Relaxed surfaces of Ni2B (Fddd)

Miller indices refer to the conventional cell with roughly a = 4.1 Å, b = 7.2 Å, c = 14.0 Å. A slab's termination, or an adsorbate's site, needn't be the most stable one. Unless it was free, the lattice is the bulk crystal's, which may come from another functional.

A (013) slab (20 B and 40 Ni atoms), relaxed in r2SCAN:
60
Lattice="4.061 0 0 0 12.8897 0 0 0 22.768" pbc="T T F"
B 0.375 4.91 7.191
B 3.686 11.355 7.191
Ni 2.496 1.773 7.304
Ni 1.565 8.218 7.304
Ni 2.424 4.563 7.397
Ni 1.637 11.008 7.397
Ni 0.54 0.275 7.47
Ni 3.521 6.72 7.47
B 1.453 6.282 7.625
B 2.608 12.727 7.625
Ni 0.46 2.987 7.785
Ni 3.601 9.432 7.785
B 1.507 1.548 8.972
B 2.554 7.993 8.972
Ni 0.497 4.939 9.183
Ni 3.564 11.383 9.183
Ni 3.587 1.215 9.422
Ni 2.544 3.36 9.424
Ni 0.474 7.66 9.422
Ni 1.517 9.804 9.424
Ni 2.517 6.039 9.716
Ni 1.544 12.484 9.716
B 0.519 3.004 9.889
B 3.542 9.449 9.889
B 3.537 4.566 10.955
B 0.525 11.011 10.955
Ni 1.538 1.554 11.058
Ni 2.523 7.999 11.058
Ni 1.526 4.232 11.389
Ni 0.505 6.381 11.379
Ni 2.535 10.677 11.389
Ni 3.556 12.826 11.379
Ni 3.569 2.614 11.71
Ni 0.492 9.059 11.71
B 2.555 6.047 11.813
B 1.506 12.492 11.813
B 2.549 1.164 12.879
B 1.512 7.609 12.879
Ni 3.574 4.574 13.052
Ni 0.487 11.019 13.052
Ni 0.514 0.809 13.344
Ni 1.556 2.953 13.346
Ni 3.547 7.253 13.344
Ni 2.505 9.398 13.346
Ni 1.534 5.674 13.585
Ni 2.527 12.119 13.585
B 3.537 2.62 13.796
B 0.524 9.065 13.796
Ni 2.491 1.181 14.983
Ni 1.57 7.626 14.983
B 0.577 4.331 15.143
B 3.484 10.776 15.143
Ni 2.571 3.893 15.298
Ni 1.49 10.338 15.298
Ni 3.667 6.05 15.371
Ni 0.394 12.495 15.371
Ni 0.465 2.395 15.464
Ni 3.596 8.84 15.464
B 1.656 5.703 15.577
B 2.405 12.148 15.577

A (013) slab with N added as an adsorbate (40 B, 1 N and 80 Ni atoms), relaxed in r2SCAN with the first 64 atoms held:
121
Lattice="8.122 0 0 0 12.8897 0 0 0 22.768" pbc="T T F"
B 0.375 4.91 5.941
B 4.436 4.91 5.941
B 3.686 11.355 5.941
B 7.747 11.355 5.941
Ni 2.496 1.773 6.054
Ni 6.557 1.773 6.054
Ni 2.424 4.563 6.147
Ni 6.485 4.563 6.147
Ni 1.565 8.218 6.054
Ni 5.626 8.218 6.054
Ni 1.637 11.008 6.147
Ni 5.698 11.008 6.147
Ni 0.54 0.275 6.22
Ni 4.601 0.275 6.22
Ni 3.521 6.72 6.22
Ni 7.582 6.72 6.22
B 1.453 6.282 6.375
B 5.514 6.282 6.375
B 2.608 12.727 6.375
B 6.669 12.727 6.375
Ni 0.46 2.987 6.535
Ni 4.521 2.987 6.535
Ni 3.601 9.432 6.535
Ni 7.662 9.432 6.535
B 1.507 1.548 7.722
B 5.568 1.548 7.722
B 2.554 7.993 7.722
B 6.615 7.993 7.722
Ni 0.497 4.939 7.933
Ni 4.558 4.939 7.933
Ni 3.564 11.383 7.933
Ni 7.625 11.383 7.933
Ni 3.587 1.215 8.172
Ni 7.648 1.215 8.172
Ni 2.544 3.36 8.174
Ni 6.605 3.36 8.174
Ni 0.474 7.66 8.172
Ni 4.535 7.66 8.172
Ni 1.517 9.804 8.174
Ni 5.578 9.804 8.174
Ni 2.517 6.039 8.466
Ni 6.578 6.039 8.466
Ni 1.544 12.484 8.466
Ni 5.605 12.484 8.466
B 0.519 3.004 8.639
B 4.58 3.004 8.639
B 3.542 9.449 8.639
B 7.603 9.449 8.639
B 3.537 4.566 9.705
B 7.598 4.566 9.705
B 0.525 11.011 9.705
B 4.586 11.011 9.705
Ni 1.538 1.554 9.808
Ni 5.599 1.554 9.808
Ni 2.523 7.999 9.808
Ni 6.584 7.999 9.808
Ni 1.526 4.232 10.139
Ni 5.587 4.232 10.139
Ni 0.505 6.381 10.129
Ni 4.566 6.381 10.129
Ni 2.535 10.677 10.139
Ni 6.596 10.677 10.139
Ni 3.556 12.826 10.129
Ni 7.617 12.826 10.129
Ni 3.569 2.613 10.456
Ni 7.622 2.615 10.454
Ni 0.492 9.061 10.468
Ni 4.556 9.061 10.463
B 2.559 6.047 10.559
B 6.619 6.052 10.563
B 1.519 12.497 10.577
B 5.557 12.498 10.562
B 2.555 1.16 11.613
B 6.593 1.151 11.625
B 1.515 7.609 11.629
B 5.579 7.62 11.638
Ni 3.575 4.571 11.8
Ni 7.63 4.571 11.801
Ni 0.513 11.027 11.799
Ni 4.519 11.028 11.787
Ni 0.506 0.831 12.071
Ni 4.56 0.771 12.128
Ni 5.605 2.939 12.089
Ni 1.547 2.969 12.092
Ni 3.566 7.26 12.091
Ni 7.615 7.269 12.095
Ni 2.502 9.376 12.087
Ni 6.592 9.421 12.104
Ni 1.533 5.671 12.323
Ni 5.595 5.673 12.325
Ni 6.576 12.09 12.308
Ni 2.506 12.148 12.367
B 3.542 2.618 12.54
B 7.586 2.614 12.55
B 0.543 9.12 12.609
B 4.592 9.097 12.56
Ni 6.529 1.146 13.718
Ni 2.474 1.237 13.697
Ni 1.582 7.6 13.726
Ni 5.66 7.594 13.738
B 7.581 10.686 13.734
B 0.575 4.295 13.813
B 4.641 4.3 13.86
Ni 2.564 3.876 14.05
Ni 6.627 3.865 14.047
Ni 0.322 12.472 14.039
Ni 3.676 6.023 14.096
Ni 7.74 6.017 14.098
Ni 5.595 10.228 14.112
Ni 1.519 10.333 14.069
Ni 0.448 2.368 14.219
Ni 4.526 2.376 14.218
Ni 3.62 8.72 14.218
Ni 7.672 8.769 14.245
Ni 4.51 12.438 14.203
B 1.658 5.673 14.311
B 5.726 5.672 14.312
B 6.468 12.068 14.283
B 2.227 12.381 14.585
B 3.826 10.469 14.957
N 3.007 11.502 15.315

A (013) slab with N added as an adsorbate (40 B, 1 N and 80 Ni atoms), relaxed in r2SCAN with the first 64 atoms held:
121
Lattice="8.122 0 0 0 12.8897 0 0 0 22.768" pbc="T T F"
B 0.375 4.91 5.941
B 4.436 4.91 5.941
B 3.686 11.355 5.941
B 7.747 11.355 5.941
Ni 2.496 1.773 6.054
Ni 6.557 1.773 6.054
Ni 2.424 4.563 6.147
Ni 6.485 4.563 6.147
Ni 1.565 8.218 6.054
Ni 5.626 8.218 6.054
Ni 1.637 11.008 6.147
Ni 5.698 11.008 6.147
Ni 0.54 0.275 6.22
Ni 4.601 0.275 6.22
Ni 3.521 6.72 6.22
Ni 7.582 6.72 6.22
B 1.453 6.282 6.375
B 5.514 6.282 6.375
B 2.608 12.727 6.375
B 6.669 12.727 6.375
Ni 0.46 2.987 6.535
Ni 4.521 2.987 6.535
Ni 3.601 9.432 6.535
Ni 7.662 9.432 6.535
B 1.507 1.548 7.722
B 5.568 1.548 7.722
B 2.554 7.993 7.722
B 6.615 7.993 7.722
Ni 0.497 4.939 7.933
Ni 4.558 4.939 7.933
Ni 3.564 11.383 7.933
Ni 7.625 11.383 7.933
Ni 3.587 1.215 8.172
Ni 7.648 1.215 8.172
Ni 2.544 3.36 8.174
Ni 6.605 3.36 8.174
Ni 0.474 7.66 8.172
Ni 4.535 7.66 8.172
Ni 1.517 9.804 8.174
Ni 5.578 9.804 8.174
Ni 2.517 6.039 8.466
Ni 6.578 6.039 8.466
Ni 1.544 12.484 8.466
Ni 5.605 12.484 8.466
B 0.519 3.004 8.639
B 4.58 3.004 8.639
B 3.542 9.449 8.639
B 7.603 9.449 8.639
B 3.537 4.566 9.705
B 7.598 4.566 9.705
B 0.525 11.011 9.705
B 4.586 11.011 9.705
Ni 1.538 1.554 9.808
Ni 5.599 1.554 9.808
Ni 2.523 7.999 9.808
Ni 6.584 7.999 9.808
Ni 1.526 4.232 10.139
Ni 5.587 4.232 10.139
Ni 0.505 6.381 10.129
Ni 4.566 6.381 10.129
Ni 2.535 10.677 10.139
Ni 6.596 10.677 10.139
Ni 3.556 12.826 10.129
Ni 7.617 12.826 10.129
Ni 3.575 2.615 10.464
Ni 7.63 2.608 10.455
Ni 0.491 9.064 10.454
Ni 4.543 9.057 10.481
B 6.62 6.044 10.557
B 2.536 6.055 10.592
B 1.503 12.49 10.555
B 5.568 12.496 10.558
B 2.564 1.16 11.63
B 6.625 1.166 11.634
B 1.5 7.585 11.588
B 5.555 7.614 11.623
Ni 3.568 4.589 11.797
Ni 7.66 4.574 11.779
Ni 0.475 11.031 11.798
Ni 4.549 11.025 11.804
Ni 0.525 0.805 12.094
Ni 4.591 0.814 12.093
Ni 1.594 2.935 12.081
Ni 5.628 2.976 12.11
Ni 3.533 7.248 12.102
Ni 7.587 7.263 12.071
Ni 2.519 9.42 12.11
Ni 6.529 9.408 12.094
Ni 5.611 5.656 12.301
Ni 2.526 12.115 12.316
Ni 6.58 12.124 12.336
Ni 1.538 5.655 12.41
B 7.62 2.608 12.533
B 0.468 9.111 12.52
B 3.567 2.632 12.566
B 4.512 9.106 12.658
Ni 1.413 7.71 13.634
Ni 2.518 1.148 13.733
Ni 6.592 1.179 13.74
B 4.759 4.219 13.717
Ni 5.648 7.623 13.686
B 3.479 10.615 13.758
B 7.512 10.786 13.869
Ni 2.626 3.888 14.041
Ni 1.464 10.321 14.049
Ni 6.745 3.852 14.06
B 0.687 4.424 14.143
Ni 7.735 6.063 14.109
Ni 5.523 10.281 14.095
Ni 4.429 12.42 14.078
Ni 0.393 12.48 14.116
Ni 4.562 2.332 14.225
Ni 0.54 2.436 14.191
Ni 3.905 5.96 14.153
Ni 7.587 8.88 14.22
B 5.83 5.637 14.277
Ni 3.495 8.622 14.345
B 2.416 12.075 14.293
B 6.436 12.135 14.322
B 1.745 5.808 14.566
N 2.514 6.928 14.969

A (013) slab (40 B and 80 Ni atoms), relaxed in r2SCAN with the first 64 atoms held:
120
Lattice="8.122 0 0 0 12.8897 0 0 0 22.768" pbc="T T F"
B 0.375 4.91 5.941
B 4.436 4.91 5.941
B 3.686 11.355 5.941
B 7.747 11.355 5.941
Ni 2.496 1.773 6.054
Ni 6.557 1.773 6.054
Ni 2.424 4.563 6.147
Ni 6.485 4.563 6.147
Ni 1.565 8.218 6.054
Ni 5.626 8.218 6.054
Ni 1.637 11.008 6.147
Ni 5.698 11.008 6.147
Ni 0.54 0.275 6.22
Ni 4.601 0.275 6.22
Ni 3.521 6.72 6.22
Ni 7.582 6.72 6.22
B 1.453 6.282 6.375
B 5.514 6.282 6.375
B 2.608 12.727 6.375
B 6.669 12.727 6.375
Ni 0.46 2.987 6.535
Ni 4.521 2.987 6.535
Ni 3.601 9.432 6.535
Ni 7.662 9.432 6.535
B 1.507 1.548 7.722
B 5.568 1.548 7.722
B 2.554 7.993 7.722
B 6.615 7.993 7.722
Ni 0.497 4.939 7.933
Ni 4.558 4.939 7.933
Ni 3.564 11.383 7.933
Ni 7.625 11.383 7.933
Ni 3.587 1.215 8.172
Ni 7.648 1.215 8.172
Ni 2.544 3.36 8.174
Ni 6.605 3.36 8.174
Ni 0.474 7.66 8.172
Ni 4.535 7.66 8.172
Ni 1.517 9.804 8.174
Ni 5.578 9.804 8.174
Ni 2.517 6.039 8.466
Ni 6.578 6.039 8.466
Ni 1.544 12.484 8.466
Ni 5.605 12.484 8.466
B 0.519 3.004 8.639
B 4.58 3.004 8.639
B 3.542 9.449 8.639
B 7.603 9.449 8.639
B 3.537 4.566 9.705
B 7.598 4.566 9.705
B 0.525 11.011 9.705
B 4.586 11.011 9.705
Ni 1.538 1.554 9.808
Ni 5.599 1.554 9.808
Ni 2.523 7.999 9.808
Ni 6.584 7.999 9.808
Ni 1.526 4.232 10.139
Ni 5.587 4.232 10.139
Ni 0.505 6.381 10.129
Ni 4.566 6.381 10.129
Ni 2.535 10.677 10.139
Ni 6.596 10.677 10.139
Ni 3.556 12.826 10.129
Ni 7.617 12.826 10.129
Ni 3.568 2.615 10.459
Ni 7.629 2.615 10.459
Ni 0.493 9.06 10.459
Ni 4.554 9.06 10.459
B 2.556 6.047 10.563
B 6.617 6.047 10.563
B 1.505 12.492 10.563
B 5.566 12.491 10.563
B 2.55 1.163 11.629
B 6.611 1.165 11.629
B 1.511 7.609 11.629
B 5.572 7.609 11.629
Ni 3.574 4.573 11.804
Ni 7.634 4.573 11.804
Ni 0.488 11.019 11.803
Ni 4.549 11.018 11.804
Ni 0.514 0.81 12.094
Ni 4.575 0.81 12.094
Ni 1.557 2.954 12.096
Ni 5.618 2.954 12.096
Ni 3.547 7.254 12.093
Ni 7.607 7.254 12.094
Ni 2.503 9.397 12.095
Ni 6.565 9.399 12.097
Ni 1.533 5.675 12.332
Ni 5.594 5.675 12.333
Ni 2.528 12.119 12.335
Ni 6.589 12.12 12.332
B 3.537 2.621 12.546
B 7.598 2.621 12.547
B 0.523 9.066 12.547
B 4.586 9.065 12.546
Ni 2.491 1.179 13.733
Ni 6.552 1.179 13.732
Ni 1.57 7.623 13.732
Ni 5.631 7.624 13.732
B 0.578 4.325 13.884
B 4.639 4.327 13.888
B 3.484 10.773 13.891
B 7.544 10.77 13.882
Ni 2.571 3.889 14.051
Ni 6.631 3.89 14.051
Ni 3.669 6.046 14.118
Ni 7.731 6.045 14.117
Ni 1.492 10.335 14.05
Ni 5.551 10.336 14.051
Ni 0.391 12.49 14.117
Ni 4.454 12.493 14.118
Ni 0.464 2.391 14.214
Ni 4.525 2.391 14.213
Ni 3.596 8.836 14.212
Ni 7.658 8.835 14.214
B 1.658 5.698 14.323
B 5.719 5.699 14.324
B 2.404 12.146 14.326
B 6.465 12.143 14.322

A (013) slab with O added as an adsorbate (40 B, 80 Ni and 1 O atoms), relaxed in r2SCAN with the first 64 atoms held:
121
Lattice="8.122 0 0 0 12.8897 0 0 0 22.768" pbc="T T F"
B 0.375 4.91 5.941
B 4.436 4.91 5.941
B 3.686 11.355 5.941
B 7.747 11.355 5.941
Ni 2.496 1.773 6.054
Ni 6.557 1.773 6.054
Ni 2.424 4.563 6.147
Ni 6.485 4.563 6.147
Ni 1.565 8.218 6.054
Ni 5.626 8.218 6.054
Ni 1.637 11.008 6.147
Ni 5.698 11.008 6.147
Ni 0.54 0.275 6.22
Ni 4.601 0.275 6.22
Ni 3.521 6.72 6.22
Ni 7.582 6.72 6.22
B 1.453 6.282 6.375
B 5.514 6.282 6.375
B 2.608 12.727 6.375
B 6.669 12.727 6.375
Ni 0.46 2.987 6.535
Ni 4.521 2.987 6.535
Ni 3.601 9.432 6.535
Ni 7.662 9.432 6.535
B 1.507 1.548 7.722
B 5.568 1.548 7.722
B 2.554 7.993 7.722
B 6.615 7.993 7.722
Ni 0.497 4.939 7.933
Ni 4.558 4.939 7.933
Ni 3.564 11.383 7.933
Ni 7.625 11.383 7.933
Ni 3.587 1.215 8.172
Ni 7.648 1.215 8.172
Ni 2.544 3.36 8.174
Ni 6.605 3.36 8.174
Ni 0.474 7.66 8.172
Ni 4.535 7.66 8.172
Ni 1.517 9.804 8.174
Ni 5.578 9.804 8.174
Ni 2.517 6.039 8.466
Ni 6.578 6.039 8.466
Ni 1.544 12.484 8.466
Ni 5.605 12.484 8.466
B 0.519 3.004 8.639
B 4.58 3.004 8.639
B 3.542 9.449 8.639
B 7.603 9.449 8.639
B 3.537 4.566 9.705
B 7.598 4.566 9.705
B 0.525 11.011 9.705
B 4.586 11.011 9.705
Ni 1.538 1.554 9.808
Ni 5.599 1.554 9.808
Ni 2.523 7.999 9.808
Ni 6.584 7.999 9.808
Ni 1.526 4.232 10.139
Ni 5.587 4.232 10.139
Ni 0.505 6.381 10.129
Ni 4.566 6.381 10.129
Ni 2.535 10.677 10.139
Ni 6.596 10.677 10.139
Ni 3.556 12.826 10.129
Ni 7.617 12.826 10.129
Ni 3.568 2.611 10.46
Ni 7.631 2.609 10.459
Ni 0.491 9.057 10.474
Ni 4.553 9.052 10.464
B 2.555 6.046 10.562
B 6.62 6.045 10.561
B 1.524 12.502 10.604
B 5.575 12.498 10.56
B 2.538 1.132 11.612
B 6.621 1.162 11.631
B 1.503 7.604 11.629
B 5.563 7.605 11.629
Ni 3.574 4.577 11.799
Ni 7.636 4.564 11.807
Ni 0.49 11.036 11.788
Ni 4.556 11.03 11.769
Ni 0.522 0.782 12.132
Ni 4.574 0.822 12.077
Ni 1.56 2.936 12.084
Ni 5.624 2.957 12.093
Ni 3.537 7.254 12.092
Ni 7.603 7.254 12.094
Ni 2.503 9.412 12.099
Ni 6.564 9.4 12.096
Ni 1.529 5.668 12.329
Ni 5.597 5.67 12.326
Ni 6.584 12.117 12.332
Ni 2.514 12.101 12.434
B 3.558 2.646 12.544
B 7.598 2.6 12.542
B 0.512 9.104 12.593
B 4.56 9.09 12.568
B 3.533 10.639 13.612
Ni 2.538 1.232 13.683
Ni 6.544 1.164 13.731
Ni 1.553 7.604 13.735
Ni 5.611 7.6 13.732
B 7.488 10.647 13.666
B 4.637 4.306 13.841
B 0.57 4.313 13.881
Ni 2.56 3.871 14.042
Ni 4.465 12.421 14.046
Ni 6.634 3.872 14.054
Ni 3.664 6.024 14.106
Ni 7.72 6.03 14.112
Ni 1.469 10.271 14.064
Ni 5.54 10.258 14.078
Ni 0.469 2.376 14.204
Ni 4.545 2.389 14.222
Ni 3.574 8.763 14.237
Ni 7.621 8.756 14.238
Ni 0.228 12.391 14.183
B 1.653 5.683 14.319
B 5.712 5.675 14.317
B 6.413 12.074 14.315
B 2.576 12.199 14.571
O 1.653 11.801 15.428

A (013) slab with O added as an adsorbate (40 B, 80 Ni and 1 O atoms), relaxed in r2SCAN with the first 64 atoms held:
121
Lattice="8.122 0 0 0 12.8897 0 0 0 22.768" pbc="T T F"
B 0.375 4.91 5.941
B 4.436 4.91 5.941
B 3.686 11.355 5.941
B 7.747 11.355 5.941
Ni 2.496 1.773 6.054
Ni 6.557 1.773 6.054
Ni 2.424 4.563 6.147
Ni 6.485 4.563 6.147
Ni 1.565 8.218 6.054
Ni 5.626 8.218 6.054
Ni 1.637 11.008 6.147
Ni 5.698 11.008 6.147
Ni 0.54 0.275 6.22
Ni 4.601 0.275 6.22
Ni 3.521 6.72 6.22
Ni 7.582 6.72 6.22
B 1.453 6.282 6.375
B 5.514 6.282 6.375
B 2.608 12.727 6.375
B 6.669 12.727 6.375
Ni 0.46 2.987 6.535
Ni 4.521 2.987 6.535
Ni 3.601 9.432 6.535
Ni 7.662 9.432 6.535
B 1.507 1.548 7.722
B 5.568 1.548 7.722
B 2.554 7.993 7.722
B 6.615 7.993 7.722
Ni 0.497 4.939 7.933
Ni 4.558 4.939 7.933
Ni 3.564 11.383 7.933
Ni 7.625 11.383 7.933
Ni 3.587 1.215 8.172
Ni 7.648 1.215 8.172
Ni 2.544 3.36 8.174
Ni 6.605 3.36 8.174
Ni 0.474 7.66 8.172
Ni 4.535 7.66 8.172
Ni 1.517 9.804 8.174
Ni 5.578 9.804 8.174
Ni 2.517 6.039 8.466
Ni 6.578 6.039 8.466
Ni 1.544 12.484 8.466
Ni 5.605 12.484 8.466
B 0.519 3.004 8.639
B 4.58 3.004 8.639
B 3.542 9.449 8.639
B 7.603 9.449 8.639
B 3.537 4.566 9.705
B 7.598 4.566 9.705
B 0.525 11.011 9.705
B 4.586 11.011 9.705
Ni 1.538 1.554 9.808
Ni 5.599 1.554 9.808
Ni 2.523 7.999 9.808
Ni 6.584 7.999 9.808
Ni 1.526 4.232 10.139
Ni 5.587 4.232 10.139
Ni 0.505 6.381 10.129
Ni 4.566 6.381 10.129
Ni 2.535 10.677 10.139
Ni 6.596 10.677 10.139
Ni 3.556 12.826 10.129
Ni 7.617 12.826 10.129
Ni 3.569 2.615 10.458
Ni 7.627 2.612 10.455
Ni 0.496 9.053 10.463
Ni 4.551 9.057 10.455
B 6.613 6.042 10.566
B 2.539 6.059 10.599
B 1.503 12.486 10.563
B 5.568 12.491 10.565
B 2.554 1.165 11.625
B 6.616 1.16 11.627
B 1.519 7.597 11.635
B 5.56 7.606 11.627
Ni 3.562 4.583 11.791
Ni 7.639 4.571 11.798
Ni 0.487 11.015 11.803
Ni 4.556 11.019 11.805
Ni 0.52 0.8 12.09
Ni 4.584 0.81 12.089
Ni 1.55 2.949 12.081
Ni 5.613 2.965 12.097
Ni 3.533 7.236 12.121
Ni 7.604 7.258 12.071
Ni 2.523 9.411 12.093
Ni 6.556 9.39 12.085
Ni 5.59 5.668 12.326
Ni 2.531 12.119 12.328
Ni 6.594 12.119 12.338
Ni 1.542 5.661 12.414
B 3.55 2.629 12.546
B 7.602 2.617 12.542
B 4.586 9.047 12.535
B 0.547 9.043 12.551
Ni 2.495 1.179 13.726
Ni 6.562 1.182 13.733
B 4.683 4.239 13.729
Ni 5.637 7.628 13.718
Ni 1.524 7.691 13.72
B 0.588 4.317 13.861
B 3.484 10.789 13.85
Ni 2.591 3.842 14.021
Ni 7.673 6.022 14.041
Ni 1.488 10.357 14.046
Ni 5.563 10.355 14.043
B 7.55 10.809 13.961
Ni 6.65 3.837 14.071
Ni 0.4 12.519 14.137
Ni 4.455 12.502 14.118
Ni 4.536 2.342 14.221
Ni 0.483 2.372 14.208
Ni 3.814 5.956 14.19
Ni 3.607 8.871 14.205
Ni 7.623 8.884 14.206
B 5.747 5.649 14.311
B 2.405 12.155 14.321
B 6.463 12.165 14.334
B 1.554 5.649 14.532
O 2.247 6.507 15.281

A (101) slab with N added as an adsorbate (20 B, 1 N and 40 Ni atoms), relaxed in r2SCAN with the first 32 atoms held:
61
Lattice="7.2202 0 0 0 7.2782 0 0 0 22.7476" pbc="T T F"
B 0.91 2.843 5.964
B 6.31 6.482 5.964
Ni 4.676 2.432 6.052
Ni 2.544 6.071 6.052
Ni 2.08 1.216 6.198
Ni 6.873 1.206 6.164
Ni 0.348 4.846 6.164
Ni 5.14 4.855 6.198
Ni 4.516 0.091 6.537
B 6.431 3.228 6.483
Ni 2.704 3.73 6.537
B 0.789 6.867 6.483
B 4.504 3.489 7.691
B 2.717 7.128 7.691
Ni 0.96 2.932 7.944
Ni 6.26 6.571 7.944
Ni 3.333 1.796 8.148
Ni 3.887 5.435 8.148
Ni 5.727 1.785 8.184
Ni 1.493 5.424 8.184
Ni 0.896 0.655 8.463
Ni 6.324 4.294 8.463
B 4.489 0.145 8.636
B 2.732 3.784 8.636
B 6.316 0.43 9.683
B 0.904 4.069 9.683
Ni 4.52 3.511 9.787
Ni 2.7 7.15 9.787
Ni 2.125 2.386 10.124
Ni 6.956 2.386 10.124
Ni 0.264 6.025 10.124
Ni 5.095 6.025 10.124
Ni 4.525 1.258 10.468
Ni 2.695 4.899 10.463
B 0.903 0.709 10.566
B 6.308 4.366 10.588
B 2.744 0.983 11.603
B 4.507 4.622 11.559
Ni 6.327 0.459 11.78
Ni 0.875 4.084 11.771
Ni 3.361 2.949 12.085
Ni 5.756 2.99 12.078
Ni 1.485 6.631 12.059
Ni 3.88 6.611 12.102
Ni 0.974 1.815 12.32
Ni 6.271 5.479 12.382
B 4.568 1.318 12.607
B 2.618 4.922 12.552
Ni 4.372 4.711 13.615
B 0.825 5.119 13.618
Ni 2.799 1.04 13.702
B 6.467 1.449 13.677
Ni 2.14 3.497 14.026
Ni 5.114 7.243 14.043
Ni 0.281 7.068 14.13
Ni 7.038 3.359 14.151
Ni 2.482 5.995 14.212
B 1.006 1.738 14.291
Ni 4.81 2.453 14.318
B 6.256 5.416 14.507
N 5.598 4.246 14.969

A (101) slab with N added as an adsorbate (20 B, 1 N and 40 Ni atoms), relaxed in r2SCAN with the first 32 atoms held:
61
Lattice="7.2202 0 0 0 7.2782 0 0 0 22.7476" pbc="T T F"
B 0.91 2.843 5.964
B 6.31 6.482 5.964
Ni 4.676 2.432 6.052
Ni 2.544 6.071 6.052
Ni 2.08 1.216 6.198
Ni 6.873 1.206 6.164
Ni 0.348 4.846 6.164
Ni 5.14 4.855 6.198
Ni 4.516 0.091 6.537
B 6.431 3.228 6.483
Ni 2.704 3.73 6.537
B 0.789 6.867 6.483
B 4.504 3.489 7.691
B 2.717 7.128 7.691
Ni 0.96 2.932 7.944
Ni 6.26 6.571 7.944
Ni 3.333 1.796 8.148
Ni 3.887 5.435 8.148
Ni 5.727 1.785 8.184
Ni 1.493 5.424 8.184
Ni 0.896 0.655 8.463
Ni 6.324 4.294 8.463
B 4.489 0.145 8.636
B 2.732 3.784 8.636
B 6.316 0.43 9.683
B 0.904 4.069 9.683
Ni 4.52 3.511 9.787
Ni 2.7 7.15 9.787
Ni 2.125 2.386 10.124
Ni 6.956 2.386 10.124
Ni 0.264 6.025 10.124
Ni 5.095 6.025 10.124
Ni 4.521 1.264 10.461
Ni 2.7 4.899 10.454
B 0.913 0.724 10.587
B 6.316 4.341 10.567
B 2.723 0.987 11.586
B 4.483 4.622 11.608
Ni 6.333 0.483 11.784
Ni 0.899 4.107 11.783
Ni 3.32 2.962 12.115
Ni 5.725 2.976 12.064
Ni 1.496 6.629 12.054
Ni 3.888 6.63 12.084
Ni 6.262 5.483 12.287
Ni 0.969 1.83 12.361
B 2.725 4.925 12.539
B 4.545 1.287 12.569
Ni 2.797 0.973 13.701
Ni 4.52 4.688 13.696
B 0.768 5.211 13.684
B 6.425 1.556 13.758
Ni 2.075 3.647 14.096
Ni 6.832 3.623 14.068
Ni 0.283 7.144 14.056
Ni 5.116 7.179 14.052
Ni 4.673 2.34 14.234
Ni 2.538 5.974 14.176
B 6.282 5.567 14.28
B 0.759 1.896 14.51
N 2.036 2.036 15.032

A (101) slab with O added as an adsorbate (20 B, 40 Ni and 1 O atoms), relaxed in r2SCAN with the first 32 atoms held:
61
Lattice="7.2202 0 0 0 7.2782 0 0 0 22.7476" pbc="T T F"
B 0.91 2.843 5.964
B 6.31 6.482 5.964
Ni 4.676 2.432 6.052
Ni 2.544 6.071 6.052
Ni 2.08 1.216 6.198
Ni 6.873 1.206 6.164
Ni 0.348 4.846 6.164
Ni 5.14 4.855 6.198
Ni 4.516 0.091 6.537
B 6.431 3.228 6.483
Ni 2.704 3.73 6.537
B 0.789 6.867 6.483
B 4.504 3.489 7.691
B 2.717 7.128 7.691
Ni 0.96 2.932 7.944
Ni 6.26 6.571 7.944
Ni 3.333 1.796 8.148
Ni 3.887 5.435 8.148
Ni 5.727 1.785 8.184
Ni 1.493 5.424 8.184
Ni 0.896 0.655 8.463
Ni 6.324 4.294 8.463
B 4.489 0.145 8.636
B 2.732 3.784 8.636
B 6.316 0.43 9.683
B 0.904 4.069 9.683
Ni 4.52 3.511 9.787
Ni 2.7 7.15 9.787
Ni 2.125 2.386 10.124
Ni 6.956 2.386 10.124
Ni 0.264 6.025 10.124
Ni 5.095 6.025 10.124
Ni 4.519 1.257 10.46
Ni 2.707 4.902 10.46
B 0.897 0.702 10.563
B 6.306 4.369 10.595
B 2.731 0.984 11.607
B 4.513 4.634 11.592
Ni 0.89 4.087 11.741
Ni 6.322 0.461 11.781
Ni 3.338 2.971 12.078
Ni 5.725 2.98 12.053
Ni 1.479 6.623 12.076
Ni 3.889 6.609 12.1
Ni 0.957 1.823 12.312
Ni 6.305 5.475 12.423
B 4.508 1.277 12.574
B 2.678 4.929 12.558
B 0.899 5.16 13.561
Ni 2.717 1.057 13.713
B 6.435 1.624 13.668
Ni 4.456 4.647 13.654
Ni 2.119 3.552 14.044
Ni 6.918 3.596 14.05
Ni 5.117 7.267 14.035
Ni 0.375 0.033 14.134
Ni 4.684 2.383 14.203
Ni 2.551 6.002 14.215
B 0.932 1.966 14.293
B 6.197 5.392 14.583
O 6.307 6.41 15.414
